Relaxed point defects in Ba2ZrTiO6 (Fm-3m)

Each is one defect in a periodic cell, named by the atoms that it adds and removes. Nearby atoms may have rearranged, and its site needn't be the most stable one. Unless it was free, the lattice is the bulk crystal's, which may come from another functional.

One Zr vacancy (Ba12O36Ti6Zr5, charge -4), loosely relaxed in r2SCAN:
59
Lattice="8.1907 4.0953 -4.0953 4.0953 -8.1907 -4.0953 -4.0953 -4.0953 -8.1907" pbc="T T T"
Ba 6.242 -6.249 -14.428
O 1.994 -8.164 -12.277
Zr 4.097 -8.196 -12.291
O 6.198 -8.186 -12.255
O 4.104 -6.134 -12.293
Ti 4.113 -4.085 -12.305
O 6.105 -4.133 -12.299
Zr 8.192 -4.094 -12.28
O 4.103 -2.276 -12.297
O 8.203 -6.18 -12.244
Ba 1.95 -10.345 -10.333
O -0.015 -8.148 -10.276
O 4.099 -4.122 -10.294
Ba 2.15 -1.933 -10.345
Ba 6.054 -1.94 -10.344
O 4.088 -8.199 -10.227
Ba 2.048 -6.142 -10.239
Ba 6.145 -6.141 -10.24
O 0.051 -4.091 -10.19
O 8.146 -4.087 -10.197
O 4.106 0.005 -10.014
O 2.086 -8.202 -8.237
Ti 4.077 -8.211 -8.176
O 4.088 -6.197 -8.222
O 0.046 -6.104 -8.185
O 8.146 -6.094 -8.187
O -1.809 -4.095 -8.194
Ti 0.008 -4.096 -8.192
O 2.042 -4.092 -8.194
Zr 4.097 -4.096 -8.191
O 6.151 -4.099 -8.189
Ti 8.183 -4.097 -8.19
O 10 -4.095 -8.186
O 0.045 -2.098 -8.195
O 8.146 -2.088 -8.197
O 4.103 -1.994 -8.161
Ti 4.113 0.019 -8.206
O 6.105 0.011 -8.147
O 4.085 -8.199 -6.368
O 0.045 -4.104 -6.186
O 8.14 -4.1 -6.193
O 4.104 0.007 -6.155
O 4.091 -4.069 -6.089
Ba 2.048 -2.049 -6.142
Ba 6.142 -2.049 -6.142
O 8.206 -0.042 -6.107
Ba 2.14 -6.257 -6.038
Ba 6.038 -6.26 -6.038
Ba 6.235 2.155 -6.05
O 4.087 -5.917 -4.087
Zr -0.001 -4.098 -4.101
O 2.086 -4.059 -4.084
Ti 4.078 -4.108 -4.076
O 4.088 -2.06 -4.09
O -0.013 -2.011 -4.138
O 1.992 -0.007 -4.128
Zr 4.092 0.004 -4.091
O 6.197 -0.028 -4.106
Ba 1.952 -1.941 -1.952

One Ti vacancy (Ba12O36Ti5Zr6, charge -4), loosely relaxed in r2SCAN:
59
Lattice="8.1907 4.0953 -4.0953 4.0953 -8.1907 -4.0953 -4.0953 -4.0953 -8.1907" pbc="T T T"
Ba 6.135 -6.141 -14.336
Zr 0.018 -12.263 -12.25
O 1.965 -8.203 -12.33
Zr 4.068 -8.213 -12.328
O 6.194 -8.2 -12.325
O 8.132 -6.208 -12.284
O 4.08 -6.087 -12.323
Ti 4.091 -4.094 -12.286
O 6.016 -4.106 -12.276
Zr 8.124 -4.09 -12.291
O 4.105 -2.101 -12.25
O 4.081 -8.202 -10.393
O -0.057 -8.177 -10.308
O 4.078 -4.056 -10.294
O 0.05 -4.107 -10.171
O 8.132 -4.098 -10.175
Ba 2.047 -2.046 -10.242
Ba 6.136 -2.047 -10.242
Ba 2.152 -10.13 -10.131
Ba 2.153 -6.258 -10.122
Ba 6.013 -6.259 -10.116
O 4.108 0.008 -10.127
O 1.872 -8.198 -8.187
O -0.056 -6.074 -8.204
O 8.243 -6.076 -8.197
O 4.077 -5.988 -8.181
O -1.974 -4.081 -8.15
Ti -0.004 -4.098 -8.194
Zr 4.069 -4.057 -8.168
O 6.193 -4.054 -8.183
Ti 8.187 -4.113 -8.212
O 10.181 -4.082 -8.152
O 1.965 -4.049 -8.177
O 8.2 -2.16 -8.201
O -0.021 -2.125 -8.243
O 4.078 -1.933 -8.185
Ti 4.092 0.019 -8.174
O 6.087 -0.036 -8.202
Ba 2.153 -6.255 -6.251
Ba 6.032 -6.249 -6.257
O 8.171 -4.1 -6.26
Ba 6.268 2.171 -6.259
O 0.013 -4.145 -6.223
O 4.147 0.006 -6.212
O 4.076 -4.044 -6.066
Ba 6.143 -2.046 -6.141
O 8.2 -0.037 -6.091
O 4.104 -8.176 -5.991
Ba 1.938 -1.938 -6.034
Zr 0.02 -4.134 -4.119
O 2.123 -4.141 -4.112
Ti 4.091 -4.091 -4.092
O 0.01 -2.202 -4.11
O 4.145 -2.115 -4.084
O 2.217 0.007 -4.104
Zr 4.155 -0.002 -4.092
O 6.262 0.012 -4.109
O 4.111 -6.063 -4.045
Ba 1.934 -1.93 -2.167

One Ti vacancy (Ba12O36Ti5Zr6, charge -3, atomic moments summing to 0.9 μB), loosely relaxed in r2SCAN:
59
Lattice="8.1907 4.0953 -4.0953 4.0953 -8.1907 -4.0953 -4.0953 -4.0953 -8.1907" pbc="T T T"
Ba 6.135 -6.143 -14.336
O 1.971 -8.204 -12.323
Zr 4.069 -8.206 -12.334
O 6.196 -8.203 -12.319
O 8.136 -6.211 -12.283
O 4.08 -6.087 -12.318
Ti 4.092 -4.094 -12.287
O 6.023 -4.104 -12.277
Zr 8.133 -4.087 -12.294
O 4.105 -2.101 -12.257
Zr 4.114 0.018 -12.241
O 4.093 -8.203 -10.375
O -0.06 -8.181 -10.311
O 4.079 -4.062 -10.295
O 0.053 -4.103 -10.169
O 8.136 -4.1 -10.171
Ba 2.047 -2.046 -10.238
Ba 6.136 -2.047 -10.237
Ba 2.131 -10.139 -10.14
Ba 2.132 -6.243 -10.138
Ba 6.035 -6.249 -10.132
O 4.097 0.015 -10.138
O 1.887 -8.19 -8.193
O -0.059 -6.071 -8.2
O 8.238 -6.072 -8.197
O 4.091 -6.004 -8.178
O -1.979 -4.08 -8.157
Ti -0.004 -4.095 -8.192
O 1.971 -4.058 -8.176
O 6.196 -4.063 -8.178
Ti 8.187 -4.117 -8.216
O 10.179 -4.082 -8.161
Zr 4.069 -4.046 -8.175
O -0.019 -2.122 -8.231
O 8.192 -2.15 -8.207
O 4.087 -1.943 -8.178
Ti 4.092 0.025 -8.169
O 6.083 -0.029 -8.206
Zr 8.209 -0.047 -8.208
Ba 6.244 2.157 -6.253
Ba 2.132 -6.243 -6.241
Ba 6.052 -6.241 -6.243
O 0.01 -4.133 -6.219
O 8.182 -4.108 -6.248
O 4.142 0.008 -6.214
O 4.078 -4.056 -6.07
Ba 6.142 -2.045 -6.146
O 8.201 -0.03 -6.09
O 4.091 -8.176 -6.009
Ba 1.959 -1.947 -6.048
O 4.107 -6.067 -4.057
O 2.117 -4.131 -4.113
Ti 4.091 -4.094 -4.096
O -0.001 -2.185 -4.111
O 4.148 -2.118 -4.089
O 2.201 0.001 -4.097
Zr 4.147 -0.006 -4.089
O 6.256 0.013 -4.108
Ba 1.958 -1.944 -2.151

One interstitial Ba atom (Ba13O36Ti6Zr6, charge +3, atomic moments summing to 0.9 μB), loosely relaxed in r2SCAN:
61
Lattice="8.1907 4.0953 -4.0953 4.0953 -8.1907 -4.0953 -4.0953 -4.0953 -8.1907" pbc="T T T"
Ba 6.161 -6.14 -14.337
Ba 2.015 -10.251 -13.026
Zr 4.179 -8.152 -12.306
O 6.228 -8.18 -12.309
O 8.213 -6.193 -12.305
O 4.168 -6.101 -12.32
Ti 4.109 -4.098 -12.317
O 6.106 -4.064 -12.299
O 4.041 -2.141 -12.337
Zr 4.021 -0.112 -12.242
O 2.029 -8.048 -12.096
Ba 6.201 -6.125 -10.57
O 4.067 -4.075 -10.353
O -0.024 -8.146 -10.294
Ba 2.066 -6.133 -10.263
Ba 1.971 -2.078 -10.262
Ba 6.149 -2.062 -10.256
O 4.107 -8.227 -10.189
O -0.103 -4.002 -10.248
O 8.262 -4.026 -10.219
O 4.079 -0.072 -10.17
Ba 2.019 -10.299 -9.958
O 3.954 -6.209 -8.382
O 8.389 -6.138 -8.449
O 6.211 -3.954 -8.411
Ti 4.027 -8.266 -8.262
Zr 4.035 -4.043 -8.273
Ti 8.301 -4.006 -8.307
Zr 0.003 -8.156 -8.223
O 2.121 -8.244 -8.199
O 0.078 -6.077 -8.236
O 1.996 -4.113 -8.223
O 10.181 -4.116 -8.193
O 8.279 -2.128 -8.164
O 4.06 -2.01 -8.204
Ti 4.112 -0.071 -8.206
O 6.111 -0.054 -8.212
Zr 8.21 -0.032 -8.167
Ti 0.094 -4.183 -8.1
O -1.984 -4.27 -8.012
O 0.164 -2.127 -8.031
Ba 6.203 -6.158 -7.489
O 4.145 -0.068 -6.266
O 4.229 -8.092 -6.204
Ba 2.159 -6.155 -6.161
O 0.072 -4.175 -6.185
O 8.078 -4.247 -6.223
Ba 2.063 -2.085 -6.168
Ba 6.176 -2.139 -6.176
Ba 6.164 2.01 -6.177
O 4.228 -4.229 -6.094
O 8.223 -0.022 -6.102
O 2.009 -0.178 -4.323
Zr 4.226 -0.09 -4.173
O 6.243 -0.104 -4.154
O 2.117 -4.042 -4.106
O 4.102 -2.142 -4.138
O -0.03 -2.014 -4.093
Ti 3.994 -4.027 -4.045
O 3.916 -6.118 -3.899
Ba 2.049 -1.985 -2.053

One interstitial Zr atom (Ba12O36Ti6Zr7, charge +4), loosely relaxed in r2SCAN:
61
Lattice="8.1907 4.0953 -4.0953 4.0953 -8.1907 -4.0953 -4.0953 -4.0953 -8.1907" pbc="T T T"
Ba 6.163 -6.157 -14.311
O 4.138 -6.126 -12.369
Zr 4.127 -8.202 -12.279
O 6.228 -8.242 -12.292
O 8.234 -6.182 -12.288
Ti 4.138 -4.097 -12.278
O 6.111 -4.061 -12.324
O 4.081 -2.154 -12.255
Zr 4.055 -0.114 -12.22
O 2.01 -8.096 -12.148
Ba 6.154 -6.128 -10.632
O 0.005 -8.18 -10.263
O 4.16 -4.186 -10.297
O 4.056 -8.149 -10.17
Ba 2.114 -6.17 -10.226
O 8.204 -3.952 -10.203
Ba 1.993 -2.113 -10.212
Ba 6.128 -2.085 -10.216
O 4.069 -0.07 -10.158
Ba 2.012 -10.248 -10.081
O 8.204 -6.139 -8.644
O 0.021 -6.02 -8.317
Ti 8.3 -3.997 -8.261
O 6.13 -0.009 -8.252
Ti 4.05 -8.259 -8.238
Zr 0.009 -8.125 -8.199
O 2.169 -8.128 -8.162
O 6.245 -4.327 -8.173
O 10.163 -4.177 -8.196
O 1.996 -4.144 -8.246
Zr 4.071 -4.098 -8.181
O 4.169 -2.062 -8.223
Ti 4.132 -0.065 -8.225
O 4.39 -6.235 -8.081
O 0.024 -2.154 -8.06
O 8.202 -2.14 -8.124
Zr 8.185 -0.004 -8.096
O -1.98 -4.148 -8.03
Ti 0.002 -4.121 -7.958
Zr 6.504 -6.385 -7.741
O 4.218 -0.144 -6.29
O 4.215 -8.185 -6.169
O 8.111 -4.328 -6.247
O 0.091 -4.186 -6.151
Ba 6.205 -2.171 -6.161
Ba 2.067 -2.068 -6.169
Ba 6.175 2.044 -6.194
Ba 2.128 -6.15 -6.12
O 8.175 0.015 -6.075
O 4.093 -4.111 -6.028
Ba 5.935 -6.05 -5.227
O 2.067 0.039 -4.456
Zr 4.317 -0.193 -4.282
O 0.039 -1.972 -4.106
O 2.095 -4.067 -4.04
Ti 3.964 -4.047 -3.982
O 4.077 -2.132 -3.995
O 6.262 -0.049 -4.036
O 3.938 -6.125 -3.906
O 3.635 0.538 -2.424
Ba 2.063 -1.963 -2.014

One interstitial Ti atom (Ba12O36Ti7Zr6, charge +4), loosely relaxed in r2SCAN:
61
Lattice="8.1907 4.0953 -4.0953 4.0953 -8.1907 -4.0953 -4.0953 -4.0953 -8.1907" pbc="T T T"
Ba 6.158 -6.169 -14.309
O 4.123 -6.112 -12.352
O 6.244 -8.251 -12.266
Zr 4.125 -8.206 -12.272
O 8.237 -6.186 -12.285
Ti 4.138 -4.089 -12.27
O 6.106 -4.059 -12.334
O 2.003 -8.119 -12.167
O 4.093 -2.147 -12.236
Zr 4.057 -0.094 -12.232
Ba 6.141 -6.119 -10.609
O 0.007 -8.181 -10.256
O 4.184 -4.198 -10.276
O 4.049 -8.144 -10.16
Ba 2.11 -6.182 -10.23
O 8.179 -3.968 -10.192
Ba 2.012 -2.102 -10.199
Ba 6.125 -2.075 -10.217
O 4.069 -0.068 -10.157
Ba 2.013 -10.233 -10.122
O 8.134 -6.163 -8.648
O 0.009 -6.013 -8.319
O 6.131 0.001 -8.257
Ti 4.047 -8.236 -8.217
Zr 0.003 -8.131 -8.181
O 2.169 -8.101 -8.153
O 2.012 -4.165 -8.243
O 10.15 -4.196 -8.197
Zr 4.095 -4.122 -8.161
Ti 8.267 -4.014 -8.214
O 4.202 -2.088 -8.221
Ti 4.138 -0.053 -8.229
O 6.283 -4.469 -8.059
O -1.978 -4.118 -8.067
O 0.023 -2.155 -8.101
O 8.171 -2.15 -8.135
Zr 8.177 0.013 -8.09
O 4.489 -6.273 -8.024
Ti -0.017 -4.107 -7.952
Ti 6.548 -6.482 -7.817
O 4.243 -0.157 -6.286
O 4.174 -8.212 -6.162
O 0.079 -4.169 -6.151
O 8.203 -4.232 -6.209
Ba 6.213 -2.168 -6.16
Ba 2.069 -2.07 -6.169
Ba 6.174 2.057 -6.187
Ba 2.095 -6.15 -6.094
O 8.159 0.015 -6.066
O 4.061 -4.089 -6.027
Ba 5.896 -5.989 -5.408
O 2.083 0.081 -4.487
Zr 4.317 -0.199 -4.294
O 0.057 -1.967 -4.101
O 2.089 -4.088 -4.026
Ti 3.969 -4.064 -3.964
O 4.067 -2.129 -3.973
O 6.253 -0.031 -4.001
O 3.968 -6.119 -3.927
O 3.551 0.625 -2.504
Ba 2.044 -1.97 -2.011

One interstitial Ti atom (Ba12O36Ti7Zr6, charge +3, atomic moments summing to 0.9 μB), relaxed in r2SCAN:
61
Lattice="8.1907 4.0953 -4.0953 4.0953 -8.1907 -4.0953 -4.0953 -4.0953 -8.1907" pbc="T T T"
Ba 6.176 -6.148 -14.368
O 6.112 -4.055 -12.355
Zr 4.108 -8.21 -12.266
O 6.219 -8.234 -12.341
O 8.266 -6.199 -12.346
O 4.084 -6.095 -12.347
Ti 4.092 -4.072 -12.292
O 4.077 -2.134 -12.291
O 2.002 -8.18 -12.214
Zr 4.091 -0.075 -12.226
Ba 6.182 -6.143 -10.845
O 0.028 -8.166 -10.284
O 4.115 -4.117 -10.311
Ba 2.047 -10.274 -10.166
Ba 2.107 -6.164 -10.231
O 0.013 -4.11 -10.161
O 8.197 -4.123 -10.172
Ba 2.021 -2.058 -10.202
Ba 6.16 -2.086 -10.233
O 4.098 -0.054 -10.175
O 4.148 -8.17 -10.148
Ti 4.03 -8.293 -8.16
Zr 0.037 -8.154 -8.205
O 2.159 -8.158 -8.179
O 4.251 -6.178 -8.162
Ti 6.162 -6.158 -8.18
O 0.057 -6.092 -8.165
O 8.073 -6.139 -8.196
O 6.186 -4.246 -8.189
O 10.162 -4.163 -8.18
O 2.01 -4.131 -8.168
Zr 4.027 -4.02 -8.168
Ti 8.29 -4.027 -8.18
O 8.191 -2.147 -8.176
O 4.14 -2.006 -8.189
Ti 4.161 -0.038 -8.18
O 6.113 -0.024 -8.206
Zr 8.206 -0.018 -8.158
O -1.981 -4.174 -8.098
Ti 0.037 -4.158 -8.109
O 0.042 -2.13 -8.104
O 4.122 -8.196 -6.192
O 0.048 -4.133 -6.177
O 8.171 -4.149 -6.213
O 4.109 -0.014 -6.221
Ba 2.108 -6.147 -6.113
O 4.115 -4.109 -6.062
Ba 6.168 -2.099 -6.115
Ba 2.053 -2.03 -6.122
O 8.181 0.003 -6.095
Ba 6.12 2.01 -6.13
Ba 6.145 -6.192 -5.513
O 2.115 -4.11 -4.066
O 4.082 -2.124 -4.084
O 0.036 -1.984 -4.087
O 6.213 0.004 -4.104
O 2.039 0.119 -4.079
O 4.054 -6.115 -4.013
Ti 4.061 -4.099 -4.05
Zr 4.196 -0.11 -4.048
Ba 2.061 -2.047 -2.009

O in place of one Ba atom (Ba11O37Ti6Zr6, charge -2), loosely relaxed in r2SCAN:
60
Lattice="8.1907 4.0953 -4.0953 4.0953 -8.1907 -4.0953 -4.0953 -4.0953 -8.1907" pbc="T T T"
Ba 6.113 -6.085 -14.339
Zr 0.065 -12.225 -12.299
O 1.971 -8.137 -12.324
O 4.091 -6.067 -12.297
Ti 4.105 -4.1 -12.302
O 6.106 -4.094 -12.281
Zr 4.082 -8.246 -12.235
O 6.158 -8.189 -12.236
O 8.16 -6.206 -12.181
O 4.132 -2.041 -12.238
O 5.148 0.357 -10.512
O -0.06 -8.155 -10.321
O 4.094 -4.088 -10.312
Ba 6.185 -2.093 -10.261
O 4.147 -8.122 -10.157
Ba 2.056 -6.157 -10.228
Ba 6.134 -6.122 -10.222
O 0.142 -4.093 -10.223
O 8.211 -4.074 -10.193
Ba 2.045 -2.062 -10.23
O 3.753 0.064 -10.083
O -1.886 -4.132 -8.518
Zr 0.061 -8.223 -8.243
Ti 4.069 -8.203 -8.216
O 2.13 -8.127 -8.154
O 4.123 -6.174 -8.18
O 0.022 -6.111 -8.221
O 8.208 -6.065 -8.203
Ti -0.052 -4.071 -8.189
O 2.024 -4.091 -8.189
Zr 4.088 -4.07 -8.182
O 6.22 -4.072 -8.207
Ti 8.227 -4.075 -8.193
O 10.187 -4.073 -8.212
O 0.054 -2.114 -8.246
O 8.193 -2.074 -8.182
O 4.104 -1.964 -8.207
Ti 4.145 0.056 -8.056
O 6.065 -0.043 -7.986
O 4.097 -8.162 -6.194
Ba 2.042 -6.11 -6.164
Ba 6.151 -6.116 -6.153
O -0.011 -4.146 -6.234
O 8.197 -4.081 -6.193
O 4.028 -0.008 -6.179
O 4.111 -4.046 -6.106
Ba 2.024 -2.056 -6.134
Ba 6.167 -2.065 -6.127
O 8.232 0.047 -6.082
Ba 6.185 2.094 -6.137
O 4.002 -6.031 -4.207
Zr -0.046 -4.03 -4.159
O 6.227 0.039 -4.157
O 2.056 -4.06 -4.131
Ti 4.142 -4.133 -4.069
O 4.099 -2.076 -4.107
O 0.042 -1.954 -4.05
O 2.015 0.03 -4.059
Zr 4.096 -0.007 -4.054
Ba 2.061 -2.065 -2.077

O in place of one Ba atom (Ba11O37Ti6Zr6, charge -4), loosely relaxed in r2SCAN:
60
Lattice="8.1907 4.0953 -4.0953 4.0953 -8.1907 -4.0953 -4.0953 -4.0953 -8.1907" pbc="T T T"
Ba 6.092 -6.116 -14.395
O 1.937 -8.178 -12.389
Ti 4.077 -4.112 -12.39
O 6.142 -8.212 -12.331
O 8.077 -6.222 -12.256
O 4.051 -6.097 -12.339
O 6.071 -4.106 -12.309
O 4.068 -2.094 -12.312
Zr 4.031 -8.248 -12.243
O -0.078 -8.166 -10.338
O 4.092 -7.901 -10.27
Ba 6.085 -6.158 -10.255
O 4.08 -4.096 -10.335
Ba 2.018 -2.049 -10.283
Ba 6.138 -2.03 -10.276
Ba 2.053 -6.166 -10.245
O -0.054 -4.135 -10.227
O 8.167 -4.097 -10.214
O 4.018 -0.031 -10.189
Ti 4.001 -8.616 -8.357
Zr 0.04 -8.247 -8.258
O 0.033 -6.157 -8.261
O 1.976 -4.086 -8.266
Zr 4.077 -4.142 -8.255
O 0.022 -2.138 -8.318
O 4.1 -1.972 -8.259
Ti 4.11 0.038 -8.305
O 2.098 -8.233 -8.162
O 4.09 -6.124 -8.213
O 8.076 -6.131 -8.167
O -1.994 -4.153 -8.23
Ti -0.047 -4.063 -8.161
O 6.184 -4.057 -8.22
O 10.143 -4.121 -8.188
Ti 8.155 -3.981 -8.192
O 8.166 -2.11 -8.229
O 6.05 -0.012 -8.173
O 0.029 -4.33 -6.311
Ba 2.173 -2.055 -6.279
Ba 2.054 -6.151 -6.195
Ba 6.074 -6.167 -6.195
O 8.149 -4.065 -6.232
Ba 6.134 -2.013 -6.194
O 4.051 -0.014 -6.208
O 4.08 -7.996 -6.119
O 4.058 -4.084 -6.123
O 8.156 -0.135 -6.073
Ba 5.963 2.049 -6.045
O -0.19 -1.991 -5.374
Zr -0.087 -3.729 -4.253
O 2.007 -3.973 -4.154
O 1.903 -0.171 -4.156
Zr 4.111 -8.147 -4.143
O 3.951 -6.037 -4.109
Ti 4.102 -4.126 -4.103
O 4.115 -2.115 -4.124
Zr 4.023 -0.029 -4.107
O 6.151 0.005 -4.104
O -0.072 -1.997 -3.133
Ba 2.126 -2.062 -1.993

O in place of one Ba atom (Ba11O37Ti6Zr6, charge -1, atomic moments summing to 0.9 μB), loosely relaxed in r2SCAN:
60
Lattice="8.1907 4.0953 -4.0953 4.0953 -8.1907 -4.0953 -4.0953 -4.0953 -8.1907" pbc="T T T"
Ba 6.101 -6.106 -14.343
Zr 4.056 -8.257 -12.251
O 6.209 -8.199 -12.299
O 1.982 -8.141 -12.33
O 4.103 -6.077 -12.292
Ti 4.104 -4.108 -12.288
O 6.103 -4.092 -12.28
O 4.116 -2.047 -12.25
O 8.145 -6.225 -12.17
O -0.057 -8.19 -10.321
O 4.096 -4.085 -10.31
Ba 6.19 -2.079 -10.261
O 4.165 -8.134 -10.173
Ba 2.052 -6.173 -10.235
Ba 6.125 -6.113 -10.215
O 0.085 -4.08 -10.186
O 8.219 -4.076 -10.178
Ba 2.05 -2.052 -10.244
O 4.089 0.06 -10.1
O -1.932 -4.195 -8.391
Zr 0.06 -8.243 -8.251
Ti 4.06 -8.227 -8.263
O 2.131 -8.153 -8.163
O 4.106 -6.176 -8.183
O 0.032 -6.123 -8.219
O 8.21 -6.071 -8.195
Ti -0.031 -4.083 -8.165
O 2.008 -4.094 -8.191
Zr 4.089 -4.081 -8.183
O 6.219 -4.07 -8.206
Ti 8.212 -4.078 -8.198
O 10.22 -4.076 -8.16
O 0.051 -2.121 -8.231
O 8.195 -2.089 -8.182
O 4.085 -1.953 -8.238
O 6.051 -0.047 -8.075
Ti 4.105 0.028 -7.972
O -3.114 -3.187 -6.461
O 4.087 -8.179 -6.207
Ba 2.025 -6.112 -6.171
Ba 6.15 -6.109 -6.152
O -0.004 -4.152 -6.225
O 8.197 -4.095 -6.19
O 4.107 -4.026 -6.116
Ba 2.014 -2.072 -6.123
Ba 6.17 -2.065 -6.122
O 4.06 -0.029 -6.135
O 8.209 0.026 -6.09
Ba 6.159 2.064 -6.14
O 3.999 -6.034 -4.263
Zr 4.149 -8.145 -4.216
O 2.069 -4.068 -4.127
Ti 4.117 -4.127 -4.076
Zr -0.062 -4.04 -4.145
O 4.096 -2.087 -4.08
O 0.039 -1.963 -4.055
O 2.004 0.02 -4.06
O 6.219 0.018 -4.118
Zr 4.085 -0.011 -4.016
Ba 2.065 -2.095 -2.064

O in place of one Ba atom (Ba11O37Ti6Zr6, charge -3, atomic moments summing to 0.9 μB), loosely relaxed in r2SCAN:
60
Lattice="8.1907 4.0953 -4.0953 4.0953 -8.1907 -4.0953 -4.0953 -4.0953 -8.1907" pbc="T T T"
Ba 6.105 -6.127 -14.39
O 1.938 -8.168 -12.382
Ti 4.076 -4.113 -12.389
Zr 4.043 -8.236 -12.26
O 6.144 -8.208 -12.326
O 8.101 -6.224 -12.265
O 4.054 -6.095 -12.34
O 6.07 -4.11 -12.318
O 4.068 -2.098 -12.337
O -0.077 -8.165 -10.342
O 4.101 -7.932 -10.25
Ba 2.034 -6.152 -10.263
Ba 6.108 -6.148 -10.27
O 4.078 -4.107 -10.339
Ba 2.019 -2.056 -10.282
Ba 6.121 -2.047 -10.288
O -0.043 -4.115 -10.218
O 8.163 -4.097 -10.213
O 4.017 -0.05 -10.197
Ti 4.015 -8.399 -8.307
Zr 0.033 -8.24 -8.263
O 0.007 -6.146 -8.26
O 1.975 -4.109 -8.252
O 0.028 -2.135 -8.256
Ti 4.111 0.032 -8.301
O 2.096 -8.17 -8.154
O 4.09 -6.178 -8.217
O 8.103 -6.113 -8.188
O -1.998 -4.149 -8.245
Ti -0.051 -4.071 -8.167
Zr 4.071 -4.142 -8.248
O 6.181 -4.074 -8.222
O 10.145 -4.113 -8.201
Ti 8.155 -4.013 -8.202
O 8.159 -2.101 -8.224
O 4.074 -1.997 -8.248
O 6.04 -0.049 -8.167
O 0.019 -4.306 -6.287
Ba 2.144 -2.054 -6.252
O 4.082 -8.023 -6.158
Ba 6.104 -6.157 -6.181
Ba 2.036 -6.147 -6.184
O 8.154 -4.08 -6.228
Ba 6.124 -2.032 -6.191
O 4.048 -0.017 -6.21
O 4.058 -4.094 -6.127
O 8.155 -0.114 -6.098
Ba 5.989 2.049 -6.078
O -0.27 -1.967 -5.214
O 2.002 -4 -4.155
Zr -0.077 -3.885 -4.225
Zr 4.111 -8.151 -4.139
O 3.968 -6.048 -4.127
Ti 4.119 -4.133 -4.098
O 4.093 -2.111 -4.125
O 1.919 -0.114 -4.144
Zr 4.038 -0.018 -4.114
O 6.16 0.003 -4.118
O -0.049 -1.975 -3.285
Ba 2.123 -2.06 -2.009

O in place of one Zr atom (Ba12O37Ti6Zr5, charge -2), loosely relaxed in r2SCAN:
60
Lattice="8.1907 4.0953 -4.0953 4.0953 -8.1907 -4.0953 -4.0953 -4.0953 -8.1907" pbc="T T T"
Ba 6.241 -6.234 -14.428
O 4.214 -2.035 -12.621
Zr 4.077 -8.27 -12.288
O 1.982 -8.101 -12.295
O 4.111 -6.065 -12.273
Ti 4.148 -4.212 -12.297
O 6.08 -4.074 -12.28
Zr 8.192 -4.102 -12.276
O 6.144 -8.234 -12.207
O 8.161 -6.143 -12.173
O 4.651 -0.771 -11.968
Ba 2.205 -1.886 -10.362
Ba 1.931 -10.332 -10.298
O 4.05 -8.178 -10.253
O -0.041 -8.13 -10.283
Ba 2.051 -6.181 -10.251
O 4.101 -3.968 -10.338
Ba 6.154 -6.167 -10.215
O 8.145 -4.054 -10.18
Ba 6.183 -2.038 -10.203
O -0.056 -4.1 -10.12
O 4.026 0.155 -9.92
O 2.062 -8.21 -8.273
O 4.043 -6.141 -8.295
O -2.199 -4.347 -8.306
Ti 4.076 -8.215 -8.202
O 0.063 -6.066 -8.164
Ti 0.161 -4.143 -8.18
Zr 4.139 -4.088 -8.191
O 6.139 -4.069 -8.191
Ti 8.208 -4.106 -8.161
O 10.008 -4.092 -8.175
O 1.977 -4.024 -8.207
O -0.156 -2.156 -8.194
O 8.145 -2.063 -8.183
Ti 4.11 0.014 -8.154
Zr 8.186 0.003 -8.188
O 8.131 -6.066 -8.136
O 4.093 -1.97 -8.148
O 6.096 0.034 -8.131
O 4.045 -8.127 -6.426
O -0.056 -4.092 -6.225
O 8.146 -4.059 -6.175
Ba 6.006 -6.273 -6.066
O 4.062 -4.058 -6.117
Ba 2.07 -2.022 -6.111
Ba 6.131 -2.043 -6.133
O 8.197 0.004 -6.072
O 4.11 0.056 -6.112
Ba 6.203 2.159 -6.104
Ba 2.172 -6.281 -6.007
O -0.008 -1.998 -4.157
O 4.115 -5.905 -4.083
O 2.075 -4.054 -4.123
Ti 4.1 -4.116 -4.095
O 4.108 -2.02 -4.096
O 1.996 0.023 -4.147
Zr 4.118 0.033 -4.073
O 6.245 0.098 -4.065
Ba 2.06 -2.041 -2.124

O in place of one Zr atom (Ba12O37Ti6Zr5, charge -4), loosely relaxed in r2SCAN:
60
Lattice="8.1907 4.0953 -4.0953 4.0953 -8.1907 -4.0953 -4.0953 -4.0953 -8.1907" pbc="T T T"
Ba 6.246 -6.242 -14.449
Zr 4.077 -8.157 -12.278
O 1.979 -8.149 -12.301
O 6.182 -8.108 -12.25
O 8.29 -6.176 -12.279
O 4.039 -6.069 -12.297
O 6.144 -4.401 -12.346
Ti 4.113 -4.081 -12.3
Zr 8.141 -4.07 -12.298
O 4.942 -2.321 -12.275
O 3.519 -2.145 -12.284
Ba 1.945 -10.314 -10.342
O 0.015 -8.112 -10.291
O 4.1 -4.047 -10.31
O 4.053 -8.144 -10.238
Ba 2.034 -6.107 -10.238
Ba 6.129 -6.118 -10.226
O 0.016 -4.06 -10.188
O 8.119 -4.055 -10.204
Ba 2.048 -1.947 -10.202
Ba 6.161 -1.931 -10.123
O 4.095 -0.012 -10.012
Ti 4.062 -8.171 -8.179
O 2.076 -8.139 -8.213
O 4.096 -6.164 -8.227
O -0.036 -6.082 -8.193
O 8.12 -6.061 -8.175
Ti -0.032 -4.092 -8.177
O 2.029 -4.081 -8.213
Zr 4.085 -4.067 -8.186
Ti 8.198 -4.099 -8.166
O 9.983 -4.057 -8.212
O -1.811 -3.973 -8.166
O 6.14 -4.03 -8.187
O 0.067 -2.046 -8.171
Ti 4.102 0.054 -8.218
O 4.065 -1.971 -8.12
O 8.169 -2.041 -8.149
O 6.11 0.009 -8.143
O 4.098 -8.194 -6.381
O 0.063 -4.102 -6.169
O 8.14 -4.073 -6.185
O 4.094 0.065 -6.163
Ba 6.144 2.168 -6.172
O 4.067 -4.059 -6.092
Ba 2.039 -2.016 -6.149
Ba 6.133 -2.022 -6.13
O 8.176 0.074 -6.077
Ba 2.132 -6.242 -6.024
Ba 6.031 -6.245 -6.035
O -0.047 -1.979 -4.179
O 1.985 0.009 -4.156
O 4.06 -5.898 -4.091
Zr 0.017 -4.063 -4.075
Ti 4.09 -4.094 -4.095
O 2.083 -4.009 -4.062
O 4.063 -2.04 -4.117
O 6.148 -0.099 -4.093
Zr 4.117 0.035 -4.111
Ba 2.063 -1.916 -2.146
